Relaxed point defects in In2WO6 (P212121)

Each is one defect in a periodic cell, named by the atoms that it adds and removes. Nearby atoms may have rearranged, and its site needn't be the most stable one. Unless it was free, the lattice is the bulk crystal's, which may come from another functional.

O in place of one W atom (In32O97W15, charge -1, atomic moments summing to 2.5 μB), loosely relaxed in r2SCAN:
144
Lattice="9.6609 0 0 4.8304 -8.9219 0 0 0 -20.5361" pbc="T T T"
O 11.002 -7.738 -20.344
O 6.178 -4.818 -20.295
O 10.936 -4.665 -20.2
O 5.848 -7.571 -20.102
O 5.844 -1.662 -20.028
O 1.083 -1.404 -20.003
O 4.92 -0.824 -19.448
In 4.846 -3.607 -19.321
W 9.67 -0.042 -19.277
In 7.485 -6.616 -19.193
In 9.671 -3.274 -19.225
In 11.939 -6.434 -19.039
O 3.972 -1.663 -18.824
O 8.578 -1.48 -18.621
O 13.433 -7.671 -18.261
O 8.383 -4.692 -18.262
O 3.505 -4.735 -18.216
O 8.512 -7.895 -17.969
O 5.887 -8.777 -17.689
O 11.011 -8.372 -17.616
O 6.189 -3.103 -17.605
O 11.164 -2.907 -17.618
O 6.23 -5.865 -17.457
O 10.912 -5.636 -17.37
In 2.724 -0.979 -17.162
In 7.188 -1.242 -17.058
W 7.273 -4.431 -16.73
W 2.439 -4.271 -16.681
In 4.818 -7.17 -16.424
In 9.656 -7.169 -16.367
O 3.573 -2.81 -16.152
O 8.338 -2.927 -16.123
O 13.148 -8.785 -15.699
O 3.51 -5.598 -15.71
O 8.354 -5.626 -15.672
O 8.434 -8.837 -15.545
O 6.156 -4.342 -15.139
O 11.041 -4.244 -15.097
O 1.326 -1.191 -15.101
O 6.152 -1.196 -15.115
O 6.145 -7.406 -14.764
O 10.98 -7.359 -14.699
In 4.837 -2.748 -14.404
In 9.63 -2.738 -14.426
W 7.179 -8.901 -14.129
W 12.059 -8.841 -14.148
In 7.205 -5.718 -13.806
In 12.063 -5.689 -13.801
O 3.487 -1.379 -13.367
O 8.329 -1.342 -13.414
O 8.247 -7.517 -13.2
O 13.135 -7.523 -13.234
O 3.742 -4.253 -13.096
O 8.553 -4.262 -13.102
O 6.133 -0.176 -12.572
O 5.882 -3.189 -12.508
O 10.685 -3.179 -12.519
O 1.292 -0.182 -12.531
O 5.835 -5.932 -12.2
O 10.678 -5.921 -12.205
In 9.624 -7.756 -11.57
In 2.397 -1.883 -11.627
In 7.238 -1.85 -11.649
In 4.814 -7.75 -11.526
W 4.811 -4.485 -11.514
W 9.621 -4.488 -11.53
O 3.722 -5.849 -10.776
O 8.552 -5.842 -10.767
O 8.56 -3.12 -10.659
O 3.739 -3.135 -10.641
O 3.522 -0.195 -10.532
O 8.345 -0.19 -10.547
O 5.939 -4.238 -9.991
O 10.761 -4.22 -10.002
O 1.324 -1.308 -9.873
O 6.16 -1.315 -9.882
O 6.138 -7.495 -9.76
O 10.958 -7.5 -9.783
W 7.217 -8.861 -9.027
W 12.034 -8.852 -9.035
In 7.221 -5.601 -8.995
In 12.051 -5.583 -9.017
In 4.827 -2.572 -8.889
In 9.638 -2.57 -8.904
O 8.258 -7.413 -8.34
O 13.078 -7.408 -8.35
O 3.714 -4.26 -7.968
O 8.539 -4.257 -7.971
O 3.465 -1.241 -8.036
O 8.296 -1.226 -8.034
O 6.146 -0.162 -7.451
O 1.323 -0.158 -7.438
O 5.865 -5.831 -7.291
O 10.704 -5.819 -7.309
O 5.906 -3.083 -7.118
O 10.735 -3.08 -7.135
In 9.634 -7.636 -6.759
In 4.781 -7.652 -6.749
W 4.787 -4.496 -6.388
W 9.624 -4.492 -6.4
In 2.413 -1.681 -6.157
In 7.256 -1.665 -6.144
O 3.713 -5.965 -5.792
O 8.547 -5.962 -5.809
O 3.753 -0.119 -5.472
O 3.717 -3.241 -5.427
O 8.563 -3.232 -5.437
O 8.577 -0.094 -5.432
O 10.766 -7.713 -4.852
O 5.924 -7.688 -4.834
O 5.899 -4.564 -4.822
O 10.732 -4.572 -4.832
O 1.105 -1.51 -4.479
O 5.914 -1.545 -4.493
In 12.054 -6.16 -4.099
In 7.24 -6.139 -4.122
W 4.847 -0.072 -3.9
W 0.049 -0.033 -3.85
In 4.834 -3.23 -3.465
In 9.713 -3.191 -3.504
O 8.585 -7.567 -3.203
O 13.4 -7.563 -3.122
O 3.774 -1.394 -2.996
O 8.612 -1.392 -3.005
O 3.47 -4.681 -2.812
O 8.343 -4.633 -2.826
O 10.78 -8.785 -2.343
O 5.916 -8.746 -2.293
O 10.977 -5.764 -2.199
O 6.225 -5.746 -2.228
O 6.245 -2.987 -1.902
O 11.05 -2.977 -1.887
In 9.613 -7.185 -1.34
In 4.813 -7.012 -1.346
In 7.283 -1.143 -1.321
W 12.031 -4.478 -1.195
W 7.317 -4.444 -1.219
In 2.478 -1.158 -1.219
O 3.521 -3.127 -0.538
O 8.311 -3.02 -0.47
O 8.439 -5.731 -0.355
O 13.379 -8.728 -0.292
O 8.312 -8.512 -0.348
O 3.438 -5.815 -0.318

O in place of one W atom (In32O97W15, charge -3, atomic moments summing to 0.9 μB), loosely relaxed in r2SCAN:
144
Lattice="9.6609 0 0 4.8304 -8.9219 0 0 0 -20.5361" pbc="T T T"
O 6.167 -4.806 -20.285
O 6.07 -7.696 -20.158
O 10.937 -4.781 -20.215
O 1.135 -1.481 -19.999
O 6.239 -1.743 -19.744
O 4.389 -0.479 -19.64
In 4.939 -3.37 -19.369
W 0.101 -0.053 -19.265
In 9.766 -3.308 -19.184
In 7.349 -6.419 -19.081
In 11.751 -6.769 -19.04
O 3.692 -1.527 -18.978
O 8.682 -1.469 -18.591
O 13.571 -7.573 -18.409
O 3.576 -4.555 -18.265
O 8.351 -4.6 -18.229
O 8.334 -7.78 -17.926
O 5.874 -8.764 -17.631
O 11.059 -8.245 -17.584
O 11.143 -2.873 -17.573
O 10.936 -5.576 -17.463
O 6.1 -3.093 -17.473
In 6.941 -1.179 -17.457
O 6.182 -5.76 -17.382
In 2.724 -0.942 -17.143
W 2.512 -4.277 -16.788
W 7.309 -4.337 -16.632
In 4.847 -7.134 -16.454
In 9.667 -7.174 -16.437
O 8.348 -2.89 -16.099
O 3.571 -2.761 -16.145
O 3.521 -5.59 -15.76
O 13.218 -8.721 -15.708
O 8.364 -5.615 -15.658
O 8.454 -8.826 -15.515
O 6.169 -1.185 -15.186
O 11.081 -4.239 -15.115
O 1.334 -1.17 -15.071
O 6.182 -4.309 -15.045
O 6.162 -7.393 -14.745
O 10.976 -7.376 -14.719
In 9.691 -2.761 -14.433
In 4.829 -2.719 -14.411
W 12.091 -8.871 -14.283
W 7.19 -8.882 -14.124
In 12.048 -5.698 -13.85
In 7.226 -5.724 -13.778
O 8.348 -1.352 -13.458
O 3.501 -1.367 -13.346
O 8.256 -7.507 -13.16
O 13.116 -7.503 -13.244
O 3.735 -4.264 -13.093
O 8.56 -4.257 -13.088
O 6.175 -0.186 -12.593
O 5.864 -3.169 -12.487
O 10.69 -3.18 -12.49
O 1.304 -0.173 -12.51
O 5.838 -5.919 -12.183
O 10.677 -5.914 -12.202
In 7.254 -1.815 -11.682
In 9.683 -7.796 -11.601
In 4.777 -7.739 -11.574
In 2.396 -1.869 -11.625
W 4.797 -4.475 -11.523
W 9.62 -4.499 -11.519
O 3.72 -5.845 -10.759
O 8.547 -5.838 -10.75
O 8.554 -3.103 -10.666
O 3.721 -3.132 -10.635
O 3.534 -0.186 -10.515
O 8.362 -0.184 -10.523
O 5.923 -4.231 -9.98
O 10.749 -4.233 -9.977
O 1.326 -1.323 -9.862
O 6.165 -1.314 -9.878
O 6.127 -7.507 -9.772
O 10.967 -7.504 -9.776
W 7.205 -8.861 -9.033
W 12.04 -8.862 -9.026
In 7.193 -5.606 -8.999
In 12.051 -5.597 -9.005
In 4.814 -2.573 -8.893
In 9.628 -2.587 -8.902
O 8.235 -7.412 -8.321
O 13.073 -7.423 -8.311
O 3.695 -4.261 -7.966
O 8.512 -4.269 -7.964
O 3.456 -1.241 -8.022
O 8.288 -1.245 -8.024
O 1.302 -0.169 -7.446
O 6.135 -0.17 -7.443
O 5.842 -5.831 -7.296
O 10.671 -5.836 -7.309
O 5.893 -3.089 -7.128
O 10.705 -3.091 -7.126
In 4.795 -7.657 -6.705
In 9.608 -7.657 -6.745
W 4.768 -4.489 -6.374
W 9.593 -4.514 -6.391
In 2.375 -1.677 -6.144
In 7.233 -1.683 -6.149
O 3.693 -5.97 -5.794
O 8.52 -5.972 -5.774
O 3.704 -0.104 -5.456
O 3.701 -3.242 -5.436
O 8.537 -3.242 -5.426
O 8.545 -0.114 -5.412
O 10.722 -4.586 -4.852
O 5.897 -7.721 -4.823
O 10.718 -7.713 -4.843
O 5.892 -4.572 -4.832
O 5.865 -1.583 -4.52
O 1.065 -1.542 -4.473
In 7.202 -6.21 -4.078
In 12.057 -6.167 -4.11
W 4.821 -0.104 -3.885
W 9.615 -0.089 -3.795
In 9.694 -3.22 -3.499
In 4.884 -3.265 -3.414
O 8.573 -7.616 -3.084
O 13.414 -7.563 -3.098
O 3.75 -1.435 -2.991
O 8.596 -1.384 -2.93
O 3.48 -4.688 -2.837
O 8.322 -4.655 -2.831
O 10.791 -8.842 -2.426
O 5.979 -8.776 -2.311
O 11.006 -5.777 -2.252
O 6.185 -5.719 -2.251
O 11.01 -3.102 -1.896
O 6.278 -2.95 -1.836
In 4.926 -7.056 -1.313
In 9.691 -7.147 -1.314
In 2.321 -1.343 -1.302
W 12.098 -4.6 -1.157
W 7.344 -4.401 -1.203
In 7.032 -0.913 -0.928
O 3.531 -3.173 -0.58
O 8.322 -5.902 -0.395
O 8.445 -3.184 -0.423
O 13.563 -8.779 -0.319
O 3.484 -5.886 -0.337
O 3.675 -0.04 -0.246
O 11.049 -7.886 -0.021

O in place of one W atom (In32O97W15, charge -5, atomic moments summing to 0.9 μB), loosely relaxed in r2SCAN:
144
Lattice="9.6609 0 0 4.8304 -8.9219 0 0 0 -20.5361" pbc="T T T"
O 10.725 -7.69 -20.356
O 6.2 -4.809 -20.335
O 4.071 -1.035 -20.26
O 10.987 -4.623 -20.189
O 5.769 -7.553 -20.141
O 1.133 -1.347 -19.978
O 6.432 -2.008 -19.443
In 7.429 -6.564 -19.302
W 9.61 -0.021 -19.269
In 5.008 -3.524 -19.21
In 9.73 -3.223 -19.208
In 11.789 -6.669 -18.989
O 3.762 -1.765 -19.047
O 8.762 -1.482 -18.396
O 13.502 -7.577 -18.284
O 3.523 -4.712 -18.246
O 8.368 -4.585 -18.246
O 8.399 -7.812 -18.025
O 5.869 -8.725 -17.639
O 11.165 -2.887 -17.596
O 11.089 -8.325 -17.55
O 6.267 -5.845 -17.479
O 10.89 -5.594 -17.405
In 6.9 -1.3 -17.438
In 2.791 -0.847 -17.429
O 6.026 -3.227 -17.259
W 2.48 -4.256 -16.761
W 7.355 -4.464 -16.674
In 9.692 -7.238 -16.48
In 4.893 -7.131 -16.46
O 3.571 -2.8 -16.17
O 8.33 -2.981 -16.048
O 3.531 -5.618 -15.739
O 8.435 -8.914 -15.609
O 13.262 -8.734 -15.637
O 8.387 -5.716 -15.65
O 6.194 -1.248 -15.163
O 11.085 -4.279 -15.093
O 6.198 -4.469 -15.006
O 1.299 -1.252 -15.032
O 6.187 -7.474 -14.751
O 10.972 -7.439 -14.7
In 4.883 -2.846 -14.478
In 9.65 -2.826 -14.42
W 12.103 -8.921 -14.281
W 2.382 -0.063 -14.207
In 12.079 -5.765 -13.871
In 7.262 -5.814 -13.767
O 3.538 -1.442 -13.401
O 8.357 -1.392 -13.423
O 8.289 -7.582 -13.188
O 13.12 -7.54 -13.199
O 3.741 -4.315 -13.08
O 8.572 -4.309 -13.069
O 6.191 -0.226 -12.566
O 5.877 -3.21 -12.491
O 10.703 -3.204 -12.488
O 1.354 -0.212 -12.517
O 5.857 -5.957 -12.163
O 10.702 -5.935 -12.208
In 2.429 -1.881 -11.657
In 7.248 -1.85 -11.669
In 4.825 -7.799 -11.597
In 9.705 -7.817 -11.636
W 4.809 -4.512 -11.527
W 9.65 -4.524 -11.516
O 3.738 -5.854 -10.728
O 8.574 -5.861 -10.743
O 8.576 -3.12 -10.669
O 3.746 -3.135 -10.649
O 3.576 -0.193 -10.517
O 8.403 -0.204 -10.505
O 5.946 -4.237 -9.985
O 10.778 -4.242 -9.983
O 1.367 -1.33 -9.879
O 6.188 -1.319 -9.871
O 6.16 -7.513 -9.783
O 10.999 -7.512 -9.796
W 7.249 -8.862 -9.046
W 12.068 -8.856 -9.027
In 7.216 -5.606 -8.999
In 12.067 -5.597 -8.986
In 4.836 -2.582 -8.907
In 9.651 -2.568 -8.922
O 8.258 -7.415 -8.311
O 13.1 -7.421 -8.307
O 8.549 -4.264 -7.998
O 3.717 -4.243 -7.973
O 8.295 -1.255 -8.027
O 3.482 -1.243 -8.035
O 1.318 -0.163 -7.476
O 6.15 -0.142 -7.453
O 5.871 -5.796 -7.301
O 10.697 -5.823 -7.316
O 10.745 -3.068 -7.162
O 5.912 -3.054 -7.135
In 4.847 -7.618 -6.709
In 9.647 -7.617 -6.714
W 9.606 -4.453 -6.399
W 4.775 -4.448 -6.364
In 2.403 -1.62 -6.146
In 7.227 -1.637 -6.13
O 3.718 -5.921 -5.798
O 8.552 -5.926 -5.788
O 8.57 -3.205 -5.476
O 3.77 -0.095 -5.464
O 8.553 -0.062 -5.474
O 3.723 -3.196 -5.438
O 5.924 -7.696 -4.857
O 10.772 -4.531 -4.887
O 10.8 -7.709 -4.829
O 5.909 -4.502 -4.841
O 1.126 -1.509 -4.494
O 5.893 -1.545 -4.483
In 7.188 -6.137 -4.107
In 12.067 -6.123 -4.091
W 9.589 -0.087 -3.818
W 4.853 -0.046 -3.841
In 4.879 -3.211 -3.375
In 9.85 -3.218 -3.446
O 8.605 -7.505 -3.241
O 13.384 -7.542 -3.137
O 8.629 -1.445 -3.14
O 3.764 -1.357 -2.963
O 3.504 -4.679 -2.862
O 8.3 -4.499 -2.865
O 10.724 -8.772 -2.301
O 5.852 -8.719 -2.3
O 6.242 -5.657 -2.273
O 10.93 -5.616 -2.318
O 11.178 -2.931 -1.855
O 6.207 -2.837 -1.766
In 9.613 -6.959 -1.376
In 4.891 -6.936 -1.393
W 7.36 -4.215 -1.207
In 2.393 -1.078 -1.199
W 2.463 -4.515 -1.125
O 8.041 -8.166 -0.556
O 3.756 -3.408 -0.564
O 8.519 -3.055 -0.475
O 3.299 -6.042 -0.41
O 8.428 -5.619 -0.366
In 6.393 -0.709 -0.419
O 13.248 -8.881 -0.138

O in place of one In atom (In31O97W16, charge +1), loosely relaxed in r2SCAN:
144
Lattice="9.6609 0 0 4.8304 -8.9219 0 0 0 -20.5361" pbc="T T T"
O 6.118 -4.667 -20.273
O 10.728 -7.554 -20.194
O 10.885 -4.618 -20.188
O 5.917 -7.615 -20.132
O 1.038 -1.428 -19.959
O 5.937 -1.404 -20.02
W 4.861 -0.04 -19.309
In 7.281 -6.315 -19.204
In 4.848 -3.319 -19.228
In 9.525 -3.263 -19.197
W 0.012 -0.011 -19.229
In 12.082 -6.382 -19.147
O 3.815 -1.477 -18.611
O 8.569 -1.427 -18.591
O 8.592 -7.691 -18.312
O 13.444 -7.638 -18.26
O 3.471 -4.67 -18.28
O 8.33 -4.668 -18.21
O 5.902 -8.752 -17.674
O 10.767 -8.72 -17.737
O 10.986 -3.078 -17.567
O 6.173 -3.092 -17.547
O 6.152 -5.846 -17.409
O 10.959 -5.836 -17.413
In 2.446 -1.276 -17.017
In 7.222 -1.276 -16.979
W 12.051 -4.416 -16.679
W 7.237 -4.446 -16.638
In 9.63 -7.25 -16.418
In 4.809 -7.222 -16.366
O 3.505 -2.968 -16.097
O 8.317 -2.963 -16.064
O 8.307 -8.823 -15.704
O 13.134 -8.82 -15.691
O 3.477 -5.678 -15.719
O 8.324 -5.698 -15.693
O 6.13 -4.385 -15.092
O 10.963 -4.359 -15.117
O 1.305 -1.237 -15.1
O 6.112 -1.229 -15.09
O 6.13 -7.414 -14.72
O 10.948 -7.416 -14.74
In 4.806 -2.793 -14.396
In 9.635 -2.774 -14.389
W 7.197 -8.891 -14.133
W 12.017 -8.881 -14.123
In 7.218 -5.738 -13.755
In 12.031 -5.729 -13.794
O 3.489 -1.375 -13.415
O 8.306 -1.369 -13.404
O 8.28 -7.562 -13.239
O 13.102 -7.544 -13.25
O 3.718 -4.287 -13.107
O 8.562 -4.287 -13.099
O 1.285 -0.206 -12.565
O 6.117 -0.192 -12.555
O 5.863 -3.21 -12.518
O 10.699 -3.216 -12.507
O 5.823 -5.96 -12.198
O 10.665 -5.962 -12.202
In 2.409 -1.893 -11.656
In 4.787 -7.772 -11.562
In 7.224 -1.9 -11.635
In 9.626 -7.77 -11.538
W 4.79 -4.506 -11.518
W 9.639 -4.517 -11.513
O 3.714 -5.875 -10.785
O 8.532 -5.877 -10.798
O 3.723 -3.154 -10.655
O 8.563 -3.16 -10.65
O 3.508 -0.217 -10.562
O 8.337 -0.216 -10.566
O 10.76 -4.282 -9.988
O 5.937 -4.238 -10.022
O 1.349 -1.357 -9.871
O 6.158 -1.341 -9.86
O 6.117 -7.534 -9.792
O 10.955 -7.525 -9.765
W 7.192 -8.874 -9.066
W 12.041 -8.866 -9.053
In 7.213 -5.6 -9.038
In 12.119 -5.585 -8.985
In 4.801 -2.598 -8.883
In 9.654 -2.611 -8.909
O 8.239 -7.408 -8.39
O 13.097 -7.435 -8.366
O 8.337 -1.245 -8.063
O 3.761 -4.257 -7.968
O 8.571 -4.307 -7.959
O 3.506 -1.187 -8.024
O 5.865 -5.814 -7.379
O 1.328 -0.157 -7.443
O 6.188 -0.167 -7.426
O 10.745 -5.876 -7.291
O 10.767 -3.122 -7.15
O 5.982 -3.084 -7.14
In 9.582 -7.708 -6.839
In 4.827 -7.599 -6.786
W 9.676 -4.55 -6.428
W 4.964 -4.446 -6.273
In 2.41 -1.663 -6.199
In 7.362 -1.709 -6.22
O 3.802 -5.957 -5.796
O 8.628 -6.036 -5.792
O 3.721 -3.243 -5.574
O 8.608 -3.269 -5.447
O 3.817 -0.184 -5.368
O 8.63 -0.094 -5.442
O 10.873 -7.667 -4.856
O 6.06 -4.669 -4.896
O 5.985 -7.711 -4.825
O 10.784 -4.563 -4.827
O 1.136 -1.515 -4.475
O 6.104 -1.456 -4.529
In 12.157 -6.083 -4.201
In 7.354 -6.238 -4.063
W 5.138 -0.055 -3.997
W 0.071 -0.041 -3.896
In 9.65 -3.202 -3.531
O 4.238 -3.01 -3.391
O 13.444 -7.495 -3.167
O 8.647 -7.681 -3.139
O 3.805 -1.78 -2.952
O 8.652 -1.346 -2.962
O 3.632 -4.103 -2.883
O 8.401 -4.711 -2.806
O 10.74 -8.854 -2.282
O 5.971 -8.745 -2.284
O 11.229 -5.64 -2.278
O 6.202 -5.761 -2.23
O 6.323 -2.954 -1.923
O 11.035 -2.95 -1.912
In 4.832 -7.077 -1.359
In 9.636 -7.014 -1.428
W 7.188 -4.389 -1.292
In 7.335 -1.184 -1.208
W 11.969 -4.348 -1.051
In 2.308 -1.114 -1.1
O 8.364 -3.056 -0.469
O 8.373 -5.758 -0.378
O 3.524 -5.674 -0.448
O 3.445 -2.994 -0.418
O 8.56 -8.739 -0.304
O 13.371 -8.652 -0.252

O in place of one In atom (In31O97W16, charge +3), loosely relaxed in r2SCAN:
144
Lattice="9.6609 0 0 4.8304 -8.9219 0 0 0 -20.5361" pbc="T T T"
O 6.103 -4.702 -20.279
O 10.722 -7.555 -20.195
O 10.826 -4.602 -20.183
O 5.925 -7.637 -20.147
O 1.005 -1.444 -19.951
O 5.931 -1.409 -20.013
W 4.854 -0.052 -19.299
In 7.263 -6.335 -19.183
In 4.847 -3.335 -19.22
In 9.511 -3.245 -19.155
W 9.653 0 -19.216
In 12.05 -6.384 -19.129
O 3.81 -1.48 -18.611
O 8.541 -1.419 -18.605
O 8.587 -7.696 -18.313
O 13.439 -7.632 -18.263
O 3.453 -4.671 -18.28
O 8.302 -4.673 -18.23
O 5.899 -8.752 -17.678
O 10.768 -8.711 -17.743
O 6.157 -3.099 -17.542
O 10.98 -3.067 -17.547
O 6.137 -5.853 -17.398
O 10.948 -5.83 -17.398
In 2.449 -1.267 -17.016
In 7.209 -1.28 -16.985
W 2.388 -4.407 -16.677
W 7.221 -4.451 -16.632
In 9.629 -7.25 -16.414
In 4.809 -7.225 -16.347
O 3.507 -2.967 -16.097
O 8.318 -2.969 -16.092
O 8.32 -8.83 -15.697
O 13.142 -8.828 -15.698
O 3.484 -5.672 -15.716
O 8.32 -5.699 -15.699
O 6.134 -4.381 -15.076
O 10.969 -4.355 -15.104
O 1.321 -1.235 -15.096
O 6.12 -1.233 -15.09
O 6.138 -7.42 -14.7
O 10.955 -7.427 -14.736
In 4.802 -2.784 -14.403
In 9.64 -2.766 -14.425
W 7.208 -8.897 -14.126
W 12.023 -8.886 -14.133
In 7.24 -5.752 -13.759
In 12.057 -5.741 -13.816
O 3.507 -1.375 -13.391
O 8.328 -1.381 -13.414
O 13.124 -7.549 -13.265
O 8.305 -7.565 -13.247
O 3.695 -4.266 -13.07
O 8.578 -4.281 -13.111
O 5.827 -3.191 -12.509
O 10.717 -3.198 -12.503
O 1.318 -0.217 -12.545
O 6.151 -0.208 -12.55
O 10.715 -5.96 -12.199
O 5.836 -5.94 -12.193
In 7.264 -1.94 -11.665
In 4.796 -7.785 -11.595
In 9.643 -7.794 -11.562
W 9.689 -4.509 -11.568
In 2.454 -1.905 -11.629
W 4.792 -4.51 -11.527
O 8.582 -5.916 -10.864
O 3.735 -5.908 -10.787
O 8.572 -3.208 -10.643
O 8.365 -0.235 -10.559
O 3.696 -3.204 -10.549
O 3.524 -0.215 -10.517
O 5.97 -4.198 -10.051
O 10.773 -4.296 -9.981
O 6.175 -1.365 -9.902
O 1.314 -1.337 -9.874
O 10.951 -7.576 -9.773
O 6.122 -7.511 -9.822
In 7.295 -5.572 -9.208
W 7.154 -8.866 -9.081
In 12.027 -5.743 -9.109
W 7.237 -0.015 -9.068
In 9.667 -2.655 -8.911
In 4.847 -2.572 -8.882
O 8.164 -7.369 -8.353
O 13.065 -7.485 -8.339
O 8.327 -1.295 -8.058
O 4.196 -4.754 -8.033
O 8.534 -4.336 -7.952
O 3.447 -1.245 -8.027
O 5.408 -5.585 -7.692
O 6.162 -0.218 -7.446
O 1.29 -0.09 -7.441
O 10.756 -5.875 -7.322
O 10.796 -3.146 -7.161
O 5.874 -3.056 -7.079
In 9.592 -7.712 -6.88
In 4.719 -7.61 -6.725
W 9.669 -4.561 -6.428
In 7.35 -1.704 -6.198
In 2.339 -1.58 -6.187
W 4.865 -4.308 -6.057
O 8.621 -6.046 -5.807
O 3.818 -5.898 -5.712
O 8.622 -3.264 -5.467
O 3.635 -3.17 -5.48
O 3.811 -0.177 -5.359
O 8.585 -0.089 -5.416
O 5.94 -7.682 -4.859
O 10.883 -7.675 -4.897
O 6.088 -4.626 -4.837
O 10.768 -4.586 -4.83
O 1.105 -1.494 -4.47
O 6.086 -1.474 -4.517
In 7.354 -6.272 -4.063
In 12.108 -6.108 -4.149
W 5.144 -0.044 -4.012
W 0.047 -0.034 -3.856
In 9.656 -3.208 -3.529
O 13.428 -7.483 -3.152
O 8.665 -7.67 -3.144
O 4.441 -2.982 -3.097
O 8.646 -1.339 -2.954
O 8.363 -4.699 -2.827
O 3.758 -4.063 -2.751
O 3.866 -1.789 -2.849
O 10.762 -8.822 -2.303
O 5.977 -8.714 -2.299
O 6.163 -5.742 -2.25
O 11.212 -5.613 -2.264
O 6.279 -2.941 -1.88
O 11.049 -2.931 -1.933
In 9.655 -7.044 -1.418
In 4.804 -7.053 -1.335
W 7.194 -4.436 -1.282
In 7.306 -1.165 -1.198
In 2.281 -1.095 -1.064
W 11.942 -4.329 -1.02
O 8.322 -3.063 -0.505
O 8.343 -5.769 -0.409
O 3.48 -5.671 -0.435
O 3.414 -2.987 -0.372
O 8.566 -8.734 -0.313
O 13.368 -8.65 -0.262

O in place of one In atom (In31O97W16, charge -1), loosely relaxed in r2SCAN:
144
Lattice="9.6609 0 0 4.8304 -8.9219 0 0 0 -20.5361" pbc="T T T"
O 11.073 -4.76 -20.319
O 6.138 -4.677 -20.192
O 5.968 -7.668 -20.143
O 10.751 -7.634 -20.131
O 1.155 -1.465 -20.069
O 5.923 -1.459 -19.999
In 9.657 -3.32 -19.361
W 0.063 -0.009 -19.437
W 4.884 -0.076 -19.255
In 7.256 -6.387 -19.169
In 12.166 -6.404 -19.246
In 4.866 -3.328 -19.216
O 8.781 -1.553 -18.551
O 3.795 -1.524 -18.627
O 8.634 -7.697 -18.281
O 13.455 -7.717 -18.325
O 3.556 -4.739 -18.305
O 8.395 -4.68 -18.23
O 5.929 -8.773 -17.68
O 10.768 -8.817 -17.676
O 11.053 -3.193 -17.626
O 6.236 -3.1 -17.532
O 11.044 -5.918 -17.433
O 6.196 -5.849 -17.394
In 2.375 -1.324 -17.061
In 7.391 -1.292 -17.063
W 2.448 -4.493 -16.712
W 7.316 -4.445 -16.68
In 4.872 -7.303 -16.464
In 9.673 -7.277 -16.412
O 3.524 -2.998 -16.123
O 8.385 -2.995 -16.034
O 8.336 -8.873 -15.705
O 13.176 -8.837 -15.682
O 3.551 -5.736 -15.738
O 8.373 -5.727 -15.695
O 6.191 -4.392 -15.098
O 11.023 -4.41 -15.13
O 1.334 -1.285 -15.075
O 6.182 -1.267 -15.103
O 6.161 -7.456 -14.737
O 10.98 -7.449 -14.732
In 4.837 -2.823 -14.432
In 9.687 -2.827 -14.371
W 7.238 -8.916 -14.16
W 7.226 -0.006 -14.145
In 7.234 -5.76 -13.792
In 12.081 -5.775 -13.807
O 3.526 -1.4 -13.409
O 8.346 -1.393 -13.391
O 8.308 -7.576 -13.239
O 13.132 -7.575 -13.232
O 3.753 -4.317 -13.108
O 8.589 -4.314 -13.088
O 1.323 -0.207 -12.557
O 6.144 -0.206 -12.553
O 5.88 -3.21 -12.508
O 10.737 -3.224 -12.494
O 5.862 -5.953 -12.19
O 10.696 -5.962 -12.197
In 4.829 -7.778 -11.557
In 2.419 -1.861 -11.635
In 7.237 -1.884 -11.631
In 9.65 -7.783 -11.545
W 4.814 -4.506 -11.515
W 9.66 -4.525 -11.502
O 3.734 -5.862 -10.77
O 8.568 -5.873 -10.767
O 3.749 -3.134 -10.661
O 8.586 -3.138 -10.667
O 3.532 -0.2 -10.52
O 8.367 -0.199 -10.527
O 5.942 -4.239 -9.989
O 10.773 -4.246 -9.98
O 1.34 -1.313 -9.852
O 6.144 -7.499 -9.773
O 10.986 -7.495 -9.77
O 6.197 -1.323 -9.846
W 7.205 -8.85 -9.009
W 12.063 -8.837 -9.021
In 7.224 -5.598 -8.999
In 12.079 -5.582 -8.989
In 4.813 -2.551 -8.897
In 9.619 -2.554 -8.905
O 8.267 -7.4 -8.348
O 13.103 -7.393 -8.33
O 3.73 -4.233 -7.981
O 8.539 -4.242 -7.993
O 3.47 -1.212 -8.01
O 8.333 -1.177 -7.986
O 1.332 -0.093 -7.405
O 6.157 -0.118 -7.431
O 5.864 -5.815 -7.279
O 10.702 -5.801 -7.292
O 5.92 -3.032 -7.111
O 10.733 -3.043 -7.144
In 4.75 -7.631 -6.668
In 9.608 -7.629 -6.736
W 9.627 -4.457 -6.415
W 4.828 -4.447 -6.407
In 2.401 -1.64 -6.132
In 7.276 -1.552 -6.095
O 3.702 -5.9 -5.792
O 8.549 -5.931 -5.814
O 3.726 -3.186 -5.452
O 8.531 -3.182 -5.479
O 3.707 -0.056 -5.403
O 13.333 -8.856 -5.298
O 10.712 -4.48 -4.854
O 10.715 -7.651 -4.801
O 5.907 -4.527 -4.834
O 5.842 -7.57 -4.704
O 5.897 -1.47 -4.468
O 1.025 -1.423 -4.491
In 12.032 -6.092 -4.164
In 7.287 -6.071 -4.108
W 4.834 -0.01 -3.826
W 4.926 -8.889 -3.692
In 4.854 -3.155 -3.529
In 9.578 -3.112 -3.537
O 8.555 -7.541 -3.102
O 8.555 -1.297 -2.968
O 3.426 -4.559 -2.931
O 8.352 -4.593 -2.857
O 3.744 -1.364 -2.943
O 13.265 -7.471 -2.848
O 5.985 -8.785 -2.269
O 10.741 -8.76 -2.271
O 10.928 -5.666 -2.316
O 6.301 -5.705 -2.24
O 11.027 -2.907 -1.97
O 6.175 -3 -1.908
O 4.26 -6.733 -1.677
W 2.354 -4.346 -1.382
In 9.673 -7.029 -1.339
W 7.175 -4.511 -1.24
In 7.24 -1.245 -1.248
In 2.478 -1.131 -1.189
O 3.346 -6.126 -0.79
O 8.369 -3.082 -0.572
O 3.557 -3.222 -0.521
O 8.594 -8.711 -0.258
O 8.369 -5.763 -0.344
O 13.299 -8.886 -0.187
